Relaxed structures: amorphous SiO2/HfO2 with an oxide layer of 75% Gd and 25% P

Each slab has the added oxide between SiO2 below and HfO2 above. Learned potentials melted, quenched and relaxed it. DFT then relaxed only its middle, for up to 12 steps.

A slab (Gd6Hf24O110P2Si24), relaxed in r2SCAN:
166
Lattice="10.5 0 0 0 10.5 0 0 0 30" pbc="T T F"
O 9.739 0.756 5.371
O 1.187 9.284 5.501
O 9.006 8.667 5.699
O 8.738 3.546 5.798
O 8.251 6.157 5.783
Si 10.173 9.781 5.957
O 3.973 8.956 6.1
O 6.047 0.08 6.216
O 2.245 6.961 6.158
Si 9.345 2.083 6.282
O 5.645 2.652 6.308
O 3.972 4.904 6.307
O 6.487 8.022 6.369
Si 2.411 8.58 6.373
Si 8.047 7.609 6.496
Si 8.325 4.835 6.72
O 3.032 2.526 6.826
Si 5.438 9.182 6.776
O 0.265 2.458 6.948
Si 4.377 3.445 6.939
Si 6.451 1.424 7.02
O 8.058 1.578 7.142
Si 2.793 5.747 7.086
Si 1.647 2.975 7.58
O 1.712 4.614 7.558
O 6.914 4.845 7.566
O 10.213 9.863 7.578
O 9.506 5.06 7.832
O 2.159 9.079 7.909
O 8.411 7.379 8.105
O 3.34 6.514 8.399
O 5.422 9.258 8.419
O 4.755 3.789 8.5
O 0.404 7.352 8.502
Si 0.667 8.96 8.522
O 5.941 1.275 8.553
Si 9.608 6.411 8.731
Si 6.05 4.673 8.947
O 1.731 2.239 9.009
O 5.711 6.276 9.324
Si 4.365 7.033 9.457
Si 5.908 10.466 9.484
O 0.562 9.483 10.002
O 7.388 10.295 10.096
O 6.782 4.167 10.238
O 9.491 5.922 10.257
Si 1.454 2.498 10.594
O 4.877 0.035 10.715
O 0.807 3.994 10.682
O 3.863 7.771 10.732
O 0.598 1.251 11.197
O 2.815 2.451 11.443
Si 0.041 5.279 11.356
Si 0.258 10.183 11.419
Si 7.919 0.443 11.538
O 8.187 2.001 11.585
O 1.016 6.553 11.672
O 9.225 10.057 11.855
Gd 7.661 3.945 12.22
Si 5.192 10.477 12.337
Si 4.168 7.562 12.391
O 1.014 9.221 12.487
O 6.774 0.063 12.627
O 9.754 4.77 12.635
O 4.911 6.182 12.56
O 4.821 8.976 12.824
Si 1.199 7.653 12.887
O 4.465 1.225 13.018
Si 3.118 2.165 13.021
O 2.785 7.53 13.187
O 3.192 3.642 13.687
O 2.05 1.252 13.814
O 6.277 3.616 13.86
O 0.446 7.114 14.193
Hf 4.717 4.963 14.309
Gd 1.218 4.97 14.717
O 6.021 6.48 14.865
O 8.193 4.856 15.157
O 3.13 5.749 15.322
Hf 2.352 0.268 15.52
O 3.808 9.436 15.511
Si 7.424 6.18 15.594
O 8.028 7.692 15.622
Hf 6.913 3.136 15.845
O 0.509 3.286 15.774
O 6.162 1.342 15.881
O 1.119 9.307 15.971
O 5.227 4.201 16.088
Gd 5.891 8.749 16.105
Gd 10.08 7.856 16.307
O 8.777 2.407 16.518
Gd 2.8 7.657 16.617
O 3.246 1.45 16.754
P 10.242 2.568 16.857
O 0.815 6.089 16.92
O 0.46 1.197 17.015
O 4.824 7.238 17.109
O 7.252 5.798 17.254
Hf 5.009 1.306 17.54
O 5.574 9.961 17.925
O 6.177 3.014 18.043
Gd 4.697 5.155 18.032
O 10.348 3.418 18.188
O 10.018 8.796 18.324
O 7.087 8.009 18.404
O 2.392 9.207 18.432
O 2.751 3.951 18.48
Hf 1.236 5.231 18.747
P 7.337 6.52 18.65
Hf 0.685 10.449 18.713
O 2.929 6.497 18.75
O 8.774 6.349 19.173
O 9.499 0.85 19.321
O 4.324 1.605 19.445
O 6.291 5.847 19.49
Hf 6.28 9.474 19.765
O 6.735 0.847 19.906
O 1.372 1.436 19.881
Hf 2.641 8.062 20.019
Hf 9.901 2.531 20.12
Hf 2.872 2.741 20.088
Hf 6.264 2.708 20.084
O 0.865 6.704 20.055
Hf 9.735 7.937 20.113
O 8.106 3.467 20.48
O 0.996 3.946 20.511
O 4.461 8.972 20.514
O 4.583 3.868 20.597
O 8.078 8.985 20.62
O 0.922 9.205 20.559
O 2.781 2.599 22.222
O 6.269 2.596 22.225
O 9.756 2.598 22.219
O 2.791 7.85 22.215
O 6.281 7.847 22.22
O 9.771 7.848 22.217
O 2.779 5.125 22.418
O 6.275 5.126 22.423
O 9.773 5.124 22.417
O 2.776 10.377 22.408
O 6.275 10.377 22.417
O 9.772 10.376 22.41
Hf 1.024 4.017 22.702
Hf 4.527 4.012 22.711
Hf 8.021 4.011 22.708
Hf 1.025 9.267 22.695
Hf 4.527 9.263 22.699
Hf 8.023 9.262 22.701
Hf 2.773 1.348 23.803
Hf 6.271 1.349 23.81
Hf 9.768 1.349 23.802
Hf 2.782 6.603 23.803
Hf 6.279 6.603 23.81
Hf 9.777 6.601 23.803
O 1.022 0.208 24.22
O 4.519 0.203 24.226
O 8.024 0.203 24.228
O 1.016 2.648 24.169
O 4.521 2.646 24.188
O 8.014 2.646 24.186
O 1.028 5.461 24.226
O 4.526 5.457 24.234
O 8.03 5.455 24.232
O 1.032 7.901 24.166
O 4.532 7.899 24.178
O 8.028 7.898 24.18

A slab (Gd6Hf24O110P2Si24), relaxed in r2SCAN:
166
Lattice="10.5 0 0 0 10.5 0 0 0 29" pbc="T T F"
O 8.508 2.124 5.128
O 8 7.351 5.139
O 0.157 7.94 5.096
O 2.84 7.321 5.178
O 0.565 1.267 5.283
O 5.411 6.386 5.343
O 2.162 9.77 5.293
O 5.884 2.443 5.368
O 3.276 1.653 5.499
O 7.429 4.682 5.497
O 9.048 9.944 5.494
Si 1.643 8.293 5.676
Si 9.2 8.319 5.745
Si 9.534 1 5.761
Si 7.337 3.072 5.802
Si 6.974 6.236 5.815
Si 1.981 0.748 5.908
Si 3.934 6.487 6.038
Si 4.66 1.943 6.318
O 3.195 5.057 6.263
O 4.979 0.571 7.133
O 9.196 7.953 7.348
O 1.437 8.235 7.272
O 9.583 1.3 7.365
O 7.467 2.858 7.41
O 4.41 3.12 7.407
O 7.012 6.582 7.416
O 4.149 7.168 7.479
O 1.915 0.639 7.554
Si 3.121 4.091 7.551
O 1.792 3.168 7.683
O 7.395 0.229 7.98
Si 8.22 1.629 8.168
Si 5.835 0.018 8.386
Si 8.152 7.243 8.376
Si 1.863 1.843 8.645
O 5.489 8.998 8.753
O 3.172 4.96 8.885
Si 4.443 7.781 8.927
Si 1.552 8.132 8.879
O 8.848 5.987 9.148
O 3.062 8.483 9.404
O 7.788 8.283 9.543
O 0.541 9.251 9.525
O 5.583 1.111 9.616
O 3.165 1.871 9.578
O 1.196 6.742 9.642
O 0.677 1.837 9.739
O 8.46 1.976 9.691
O 4.925 6.546 9.917
Si 4.01 5.187 10.233
Si 4.521 2.052 10.476
O 4.742 3.759 10.556
Si 9.005 5.526 10.68
O 8.152 4.223 11.018
Si 8.347 2.616 11.149
Si 8.005 8.32 11.129
Si 0.351 9.296 11.124
O 0.031 5.209 11.151
Si 1.306 6.331 11.309
Si 0.764 1.721 11.35
O 2.912 5.746 11.362
O 8.486 6.805 11.61
O 9.277 9.245 11.574
O 0.932 0.153 11.751
O 1.041 7.982 11.803
O 9.829 2.361 11.876
O 6.711 8.857 11.865
O 4.336 1.51 11.955
O 7.296 1.958 12.099
O 1.794 2.568 12.226
O 1.187 6.02 13.076
Gd 0.476 3.917 13.476
O 4.918 8.01 13.544
Si 6.273 8.828 13.454
Gd 3.354 1.828 13.834
Gd 3.068 7.065 13.847
Gd 9.735 7.243 13.872
O 6.221 10.288 14.14
Gd 7.444 1.522 14.154
O 5.418 3.115 14.236
O 7.581 8.161 14.235
O 9.183 5.165 14.283
O 1.521 8.622 14.587
O 1.131 0.692 14.669
O 2.258 3.633 14.777
O 9.625 2.581 14.94
P 1.677 9.913 15.399
O 3.177 10.201 15.579
O 3.432 6.096 15.675
P 5.395 3.017 15.77
O 9.565 7.787 15.871
O 4.469 1.779 15.967
O 8.596 0.307 16.142
O 6.896 2.62 16.093
Hf 9.011 4.287 16.079
Hf 7.739 8.782 16.238
Hf 10.384 1.361 16.372
O 4.973 4.172 16.62
Hf 2.255 4.471 16.646
O 0.287 5.022 16.582
O 0.849 9.945 16.696
O 6.315 7.399 16.905
O 1.278 2.521 17.241
O 7.665 5.04 17.201
O 6.387 10.167 17.182
Hf 4.326 0.114 17.378
Hf 4.249 6.8 17.418
O 9.115 2.669 17.594
O 4.003 8.666 17.689
Hf 7.39 1.318 17.838
O 2.329 6.232 17.883
Gd 0.223 7.056 17.907
O 8.537 8.126 17.977
O 5.478 1.773 18.319
O 3.191 3.786 18.309
O 2.855 0.635 18.528
Hf 7.255 6.508 18.481
O 5.37 5.71 18.85
O 8.54 0.404 19.102
O 9.262 5.604 19.092
Hf 2.115 2.299 19.168
Hf 5.135 3.587 19.234
Hf 9.111 3.725 19.554
O 7.207 3.114 19.678
Hf 8.84 9.075 19.736
O 0.048 8.132 19.854
O 0.253 2.685 19.993
O 7.32 7.782 20.107
O 3.822 2.542 20.207
O 1.973 3.945 21.721
O 8.972 3.946 21.716
O 5.47 3.952 21.718
O 1.974 9.194 21.72
O 5.471 9.201 21.716
O 8.968 9.197 21.717
O 1.971 1.417 21.912
O 5.47 1.424 21.91
O 8.972 1.419 21.912
O 1.971 6.666 21.914
O 5.471 6.674 21.917
O 8.971 6.669 21.907
Hf 0.222 2.533 22.202
Hf 3.72 2.537 22.202
Hf 7.221 2.538 22.199
Hf 0.222 7.783 22.199
Hf 3.72 7.786 22.204
Hf 7.222 7.788 22.2
Hf 1.97 5.197 23.305
Hf 5.47 5.2 23.305
Hf 8.97 5.199 23.299
Hf 1.97 10.447 23.304
Hf 8.97 10.448 23.302
Hf 5.47 10.451 23.3
O 0.221 1.095 23.731
O 3.72 1.097 23.728
O 7.22 1.098 23.726
O 0.221 3.903 23.673
O 3.722 3.905 23.677
O 7.221 3.905 23.673
O 0.218 6.346 23.728
O 3.719 6.346 23.732
O 7.224 6.348 23.727
O 0.219 9.153 23.671
O 3.722 9.155 23.677
O 7.221 9.156 23.675

A slab (Gd6Hf24O110P2Si24), relaxed in r2SCAN:
166
Lattice="10.5 0 0 0 10.5 0 0 0 30" pbc="T T F"
O 2.934 7.616 5.357
O 2.021 5.082 5.511
O 2.283 10.496 5.725
O 10.009 3.853 5.876
O 4.697 5.555 5.915
Si 3.159 6.142 6.041
O 1.854 2.555 6.13
O 7.084 4.106 6.131
Si 2.674 8.983 6.239
Si 1.091 3.98 6.309
O 6.705 0.15 6.489
Si 2.622 1.268 6.709
O 4.266 1.364 6.697
Si 8.585 3.684 6.722
O 9.384 10.019 6.686
Si 6.032 5.204 6.805
O 4.204 9.258 6.816
Si 5.177 0.056 7.096
O 8.49 2.088 7.066
O 6.965 6.523 7.059
O 1.292 8.655 7.07
Si 8.154 0.487 7.217
O 9.471 7.399 7.289
Si 10.236 8.835 7.482
O 2.877 6.383 7.628
O 1.141 4.42 7.875
O 8.774 4.814 7.903
Si 8.352 6.4 7.921
O 2.164 1.002 8.269
O 5.543 4.683 8.279
Si 2.068 5.465 8.691
O 5.476 10.496 8.659
O 8.065 0.122 8.795
O 10.206 9.215 9.062
O 8.193 6.81 9.476
O 3.211 4.88 9.635
O 0.973 6.197 9.607
Si 4.806 4.739 9.703
Si 2.305 0.907 9.906
Si 9.13 10.143 9.94
Si 5.314 0.313 10.208
O 3.851 0.983 10.361
O 1.416 2.117 10.51
O 4.948 3.348 10.471
O 5.583 5.881 10.557
O 1.765 10.035 10.618
O 9.666 0.885 10.843
O 6.462 1.328 10.786
Si 8.575 7.437 10.896
O 8.388 9.044 10.916
O 5.404 9.473 11.123
Si 1.029 6.56 11.174
O 2.231 7.62 11.314
Si 6.047 2.739 11.47
O 10.034 7.122 11.521
O 7.169 3.934 11.572
Si 0.296 1.802 11.676
Si 6.506 5.442 11.822
Si 1.969 9.089 11.944
O 7.677 6.608 12.021
O 1.282 5.364 12.181
O 10.325 3.241 12.337
Si 4.925 9.224 12.651
O 3.342 9.607 12.721
O 0.947 1.062 12.91
O 5.371 2.376 12.893
O 5.679 5.266 13.139
Si 0.781 4.246 13.237
O 5.307 7.822 13.245
O 0.969 8.939 13.181
O 5.572 10.322 13.7
O 2.103 3.664 13.92
Si 5.154 1.365 14.125
Gd 8.876 6.749 14.284
O 10.401 5.009 14.438
Gd 1.775 0.029 14.517
Hf 5.196 6.42 14.694
O 3.659 1.453 14.756
O 8.671 8.708 15.097
O 6.279 1.596 15.243
O 3.285 6.903 15.232
O 7.093 5.775 15.337
O 4.617 4.545 15.364
Hf 3.007 3.352 15.658
Gd 6.932 9.882 15.842
O 0.347 0.159 16.112
Gd 6.511 3.628 16.105
O 5.886 7.831 16.121
O 0.903 2.861 16.246
O 9.245 6.442 16.532
O 1.151 7.133 16.47
P 2.661 7.363 16.533
Hf 0.196 4.851 16.568
O 2.924 8.902 16.68
O 2.291 4.787 16.858
Gd 10.034 8.746 16.942
O 8.231 0.871 16.991
O 9.015 3.605 16.994
Hf 10.066 1.66 17.229
O 4.375 2.839 17.231
Hf 7.284 6.768 17.301
O 7.962 8.729 17.793
O 6.767 4.834 17.908
O 3.333 6.861 17.853
O 5.737 10.381 17.971
Hf 4.25 8.91 18.383
O 9.958 10.442 18.538
O 0.444 5.334 18.619
Hf 3.347 4.604 18.72
O 5.803 7.324 18.668
O 3.355 0.101 18.823
Hf 4.681 1.614 18.791
Hf 7.805 0.065 18.921
O 2.312 2.964 18.855
O 6.89 2.05 18.977
Hf 8.078 3.734 19.033
O 8.587 6.001 19.136
O 9.93 2.72 19.184
P 10.055 6.129 19.633
O 4.877 3.675 19.678
O 10.461 7.581 19.754
Hf 1.042 3.376 20.32
O 3.926 8.267 20.324
O 6.665 9.373 20.326
O 2.528 4.872 20.531
Gd 0.412 10.197 20.48
Hf 5.786 7.276 20.598
O 8.688 0.743 20.683
O 4.667 1.407 20.891
O 1.585 1.52 20.936
O 7.586 4.156 20.932
O 10.113 5.124 20.852
Hf 5.733 3.486 21.529
O 5.011 5.598 21.634
Hf 5.86 10.486 21.801
O 7.369 6.843 21.952
O 6.71 1.871 22.317
O 5.335 8.223 22.282
O 1.807 10.032 22.281
O 1.443 3.388 22.406
O 1.661 6.647 22.421
O 9.818 10.007 22.404
Hf 3.019 1.396 22.543
Hf 8.625 1.253 22.695
O 4.067 3.214 22.695
Hf 2.962 5.008 22.72
Hf 8.658 5.075 22.66
O 9.704 6.866 22.658
Hf 3.25 8.432 22.729
O 9.313 3.171 22.899
O 4.246 10.356 22.967
Hf 8.32 8.375 23.066
O 7.317 10.169 23.063
O 6.749 4.588 23.44
Hf 5.875 6.452 23.519
O 3.88 6.599 23.781
Hf 0.626 10.105 23.993
Hf 0.45 3.22 24.1
Hf 0.564 6.758 24.119
O 1.838 1.437 24.206
O 9.834 1.255 24.387
O 1.83 4.863 24.429
O 9.854 5.046 24.44
O 1.919 8.484 24.359
O 7.151 7.579 24.471
O 9.892 8.516 24.544

A slab (Gd6Hf24O110P2Si24), relaxed in r2SCAN:
166
Lattice="10.5 0 0 0 10.5 0 0 0 30" pbc="T T F"
O 0.076 7.246 5.391
O 2.615 6.814 5.567
O 7.717 6.801 5.92
O 3.907 4.44 5.972
O 1.752 9.341 6.033
O 5.443 2.107 6.058
O 6.523 4.466 6.109
Si 1.427 7.761 6.143
O 3.986 0.092 6.217
O 5.176 6.732 6.209
Si 9.23 7.217 6.32
Si 3.738 6.014 6.4
O 6.92 10.473 6.403
Si 5.208 3.607 6.535
O 9.103 8.836 6.506
Si 5.449 0.635 6.737
Si 6.545 5.991 6.676
Si 2.524 10.424 6.965
O 1.488 1.186 7.191
Si 8.323 10.082 7.174
O 9.348 0.839 7.376
O 10.342 3.313 7.405
O 9.539 5.99 7.364
O 1.266 7.563 7.76
Si 0.108 1.765 7.885
O 3.376 6.123 7.985
O 5.057 3.62 8.151
Si 10.142 4.735 8.185
O 6.45 5.825 8.327
O 5.37 0.556 8.357
O 2.964 9.984 8.484
O 7.96 9.428 8.6
O 1.083 5.178 8.796
Si 2.001 6.512 8.756
Si 5.653 4.68 9.214
Si 4.172 0.146 9.362
O 0.213 1.711 9.461
O 9.362 4.506 9.617
O 4.175 1.592 10.142
Si 7.679 10.012 10.137
O 6.279 3.503 10.224
O 4.662 5.452 10.188
O 2.512 7.019 10.207
O 6.742 0.843 10.431
O 4.5 9.518 10.447
O 9.091 0.026 10.723
Si 5.674 2.056 10.73
Si 10.03 1.326 10.875
O 6.948 8.742 10.93
Si 3.727 6.385 11.084
Si 9.585 4.219 11.229
O 9.249 2.632 11.427
O 0.809 4.243 11.625
Si 5.409 8.908 11.627
O 0.776 0.99 11.788
O 4.735 7.408 11.828
O 9.649 7.934 11.826
O 3.025 5.37 12.149
O 8.737 5.175 12.162
O 5.314 2.134 12.315
O 2.83 2.982 12.564
P 2.02 4.273 12.573
O 3.098 0.47 12.818
Gd 7.856 7.112 12.827
O 5.722 9.567 13.012
Si 1.489 0.391 13.083
Si 3.948 1.829 13.154
Si 0.014 8.107 13.159
O 1.155 6.954 13.364
O 0.912 9.448 13.372
O 1.624 4.549 14.01
O 1.137 1.408 14.297
O 9.318 7.929 14.268
O 4.324 1.854 14.698
Si 1.428 6.085 14.704
O 6.677 7.381 14.906
Gd 6.492 9.766 15.134
O 7.407 1.206 15.596
O 2.71 6.479 15.584
O 0.179 6.005 15.686
P 1.074 1.419 15.882
Gd 6.789 3.317 16.114
O 10.115 1.572 16.192
O 2.041 2.506 16.34
O 1.785 0.127 16.374
Gd 4.824 6.937 16.417
Gd 8.741 7.156 16.362
O 8.183 9.324 16.539
Hf 3.793 1.277 16.634
O 4.849 9.979 16.616
O 8.258 4.841 16.684
O 5.309 4.941 16.685
Hf 8.492 0.624 17.213
O 0.551 8.35 17.315
O 5.007 2.554 17.392
Gd 1.299 6.35 17.597
O 7.791 2.53 17.952
O 6.118 7.734 18.141
O 3.509 5.975 18.357
O 9.597 6.362 18.382
O 10.226 0.331 18.456
O 3.23 0.622 18.512
O 0.366 4.108 18.534
O 3.318 8.541 18.5
Hf 1.493 9.589 18.496
O 6.82 0.228 18.559
Hf 4.839 4.344 18.612
Hf 8.708 4.387 18.622
Hf 5.153 9.478 18.793
O 6.763 5.031 18.948
O 2.988 3.467 19.034
Si 1.532 3.926 19.623
O 1.282 7.812 19.785
Hf 6.998 1.624 20.011
O 5.232 2.732 20.016
Hf 6.649 6.788 20.021
O 8.762 2.793 20.105
Hf 3.325 7.033 20.09
Hf 10.202 1.335 20.19
Hf 3.441 1.701 20.168
Hf 9.831 7.137 20.215
O 8.187 8.09 20.166
O 5.041 8.085 20.369
O 1.45 0.051 20.482
O 4.95 0.232 20.499
O 1.355 2.599 20.525
O 1.652 5.315 20.475
O 4.827 5.522 20.498
O 8.502 0.321 20.646
O 8.62 5.5 20.554
O 3.23 1.336 22.197
O 6.736 1.332 22.194
O 10.239 1.337 22.197
O 3.226 6.584 22.179
O 6.736 6.578 22.176
O 10.243 6.584 22.178
O 6.737 4.05 22.38
O 3.238 4.055 22.39
O 10.238 4.054 22.39
O 3.236 9.309 22.38
O 6.738 9.305 22.373
O 10.241 9.308 22.38
Hf 1.487 5.172 22.668
Hf 4.988 5.166 22.664
Hf 8.488 5.165 22.663
Hf 1.488 10.428 22.677
Hf 4.988 10.422 22.672
Hf 8.489 10.422 22.673
Hf 3.237 2.585 23.783
Hf 6.738 2.583 23.78
Hf 10.238 2.585 23.784
Hf 3.236 7.833 23.765
Hf 6.738 7.83 23.759
Hf 10.24 7.832 23.764
O 4.988 1.287 24.15
O 1.486 6.539 24.143
O 4.986 6.537 24.13
O 8.489 6.535 24.131
O 1.487 1.289 24.159
O 8.488 1.285 24.152
O 1.488 3.734 24.203
O 4.991 3.731 24.202
O 8.484 3.73 24.201
O 1.488 8.982 24.196
O 4.99 8.978 24.191
O 8.486 8.975 24.189

A slab (Gd6Hf24O110P2Si24), relaxed in r2SCAN:
166
Lattice="10.5 0 0 0 10.5 0 0 0 29" pbc="T T F"
O 3.533 9.895 5.011
O 1.272 0.677 5.1
O 3.287 2.171 5.067
O 3.229 7.18 5.361
O 9.991 2.781 5.454
Si 2.821 0.724 5.614
O 2.45 4.68 5.578
O 9.232 0.253 5.803
O 5.011 3.895 5.755
Si 0.002 1.269 5.861
O 7.404 2.807 5.911
Si 3.462 3.5 5.974
Si 3.416 8.642 6.042
Si 2.376 6.126 6.272
Si 8.826 3.444 6.382
O 0.836 6.633 6.434
O 8.62 5.064 6.481
Si 6.089 3.212 6.758
O 1.993 8.897 6.838
O 7.237 9.408 6.929
O 4.726 8.61 6.975
Si 8.752 9.887 7.103
O 3.221 0.674 7.221
O 6.768 6.92 7.175
O 9.786 8.64 7.275
O 0.48 1.343 7.421
Si 0.744 7.982 7.364
O 5.498 1.942 7.581
O 3.233 3.182 7.573
Si 7.53 5.58 7.597
Si 6.188 8.374 7.593
O 6.457 4.384 7.81
O 3.021 6.167 7.787
O 9.069 2.975 7.924
Si 3.953 1.817 8.122
O 8.807 0.345 8.422
Si 9.789 1.639 8.481
O 1.187 7.551 8.909
O 8.296 5.854 9.015
Si 2.541 6.659 9.247
O 6.048 8.598 9.193
O 3.696 1.716 9.671
O 3.852 7.342 9.878
O 10.171 1.942 10.027
O 2.246 5.456 10.295
Si 4.883 8.483 10.355
O 3.852 9.741 10.456
Si 8.306 5.55 10.593
Si 4.019 0.768 10.946
O 9.299 4.287 10.96
O 6.797 5.194 11.074
O 5.609 0.908 11.196
O 7.777 2.099 11.198
Si 9.271 2.666 11.163
O 8.882 6.739 11.531
O 5.626 8.262 11.757
Si 2.783 5.41 11.865
O 4.376 5.214 12.032
O 3.185 1.204 12.202
Si 6.508 1.788 12.162
Si 5.876 4.812 12.347
O 2.325 6.822 12.518
O 9.835 2.328 12.637
O 5.901 3.226 12.611
O 1.858 4.279 12.566
Gd 7.581 8.179 12.723
Gd 0.135 5.947 12.933
O 9.155 9.518 13.133
Gd 1.638 2.078 13.364
O 6.706 0.923 13.537
O 1.294 10.247 13.549
O 6.573 5.644 13.611
Gd 2.897 8.58 13.927
Si 10.474 9.437 14.044
O 0.572 7.86 14.078
Si 9.35 2.9 14.194
O 9.982 4.33 14.155
O 8.727 6.553 14.426
O 7.802 2.865 14.678
O 4.303 6.939 14.768
P 7.29 6.251 14.886
Si 6.719 1.668 15.026
O 10.173 1.782 14.955
O 6.778 7.715 14.976
O 4.284 10.005 15.252
O 2.212 1.845 15.448
O 5.279 2.131 15.555
O 10.24 9.659 15.64
O 7.109 5.405 16.106
O 7.264 0.658 16.203
P 3.779 6.695 16.16
Gd 10.363 7.272 16.247
O 2.533 7.686 16.209
Hf 3.718 1.15 16.438
O 0.823 5.384 16.444
O 3.52 5.252 16.489
Gd 5.917 9.195 16.488
Hf 0.516 0.992 16.568
O 2.006 10.366 17.164
O 4.782 7.283 17.266
O 0.708 2.768 17.672
Hf 1.913 4.495 17.696
O 3.524 2.845 17.831
O 9.681 0.308 17.933
O 8.849 6.471 17.875
O 4.303 10.136 17.871
O 8.473 3.042 18.012
Hf 7.721 4.862 18.165
O 0.527 7.896 18.207
Hf 2.564 8.642 18.25
Hf 7.812 1.052 18.26
O 2.722 6.559 18.634
O 6.821 9.792 18.584
O 5.874 4.937 18.884
O 6.075 1.746 19.053
O 0.687 4.814 19.319
Hf 4.486 6.409 19.428
Hf 10.207 2.945 19.5
Hf 4.591 3.044 19.481
Hf 10.048 6.667 19.512
Hf 5.161 10.345 19.643
Hf 10.476 10.124 19.718
O 4.222 8.419 19.819
O 1.707 9.258 19.828
O 0.803 1.418 19.946
O 8.69 4.95 19.978
O 3.804 1.317 20.121
O 8.731 1.342 20.074
O 3.602 4.731 20.094
O 9.19 8.402 20.131
O 4.851 3.129 21.701
O 10.103 3.123 21.717
O 4.852 6.63 21.697
O 10.103 6.626 21.718
O 4.85 10.132 21.7
O 10.101 10.122 21.715
O 2.325 3.129 21.899
O 7.577 3.132 21.906
O 2.322 6.628 21.894
O 7.579 6.633 21.906
O 2.323 10.126 21.896
O 7.575 10.135 21.907
Hf 3.442 1.378 22.182
Hf 8.693 1.381 22.201
Hf 3.441 4.881 22.181
Hf 8.694 4.881 22.202
Hf 3.441 8.378 22.179
Hf 8.693 8.384 22.2
Hf 0.863 3.125 23.296
Hf 6.103 3.132 23.289
Hf 0.861 6.626 23.296
Hf 6.103 6.633 23.286
Hf 0.861 10.124 23.294
Hf 6.102 10.134 23.289
O 2.013 1.375 23.714
O 4.812 1.385 23.657
O 7.253 1.385 23.724
O 10.071 1.375 23.67
O 2.009 4.88 23.714
O 4.811 4.886 23.656
O 7.251 4.883 23.719
O 10.066 4.874 23.675
O 2.01 8.373 23.714
O 4.811 8.383 23.653
O 7.251 8.385 23.72
O 10.066 8.382 23.673
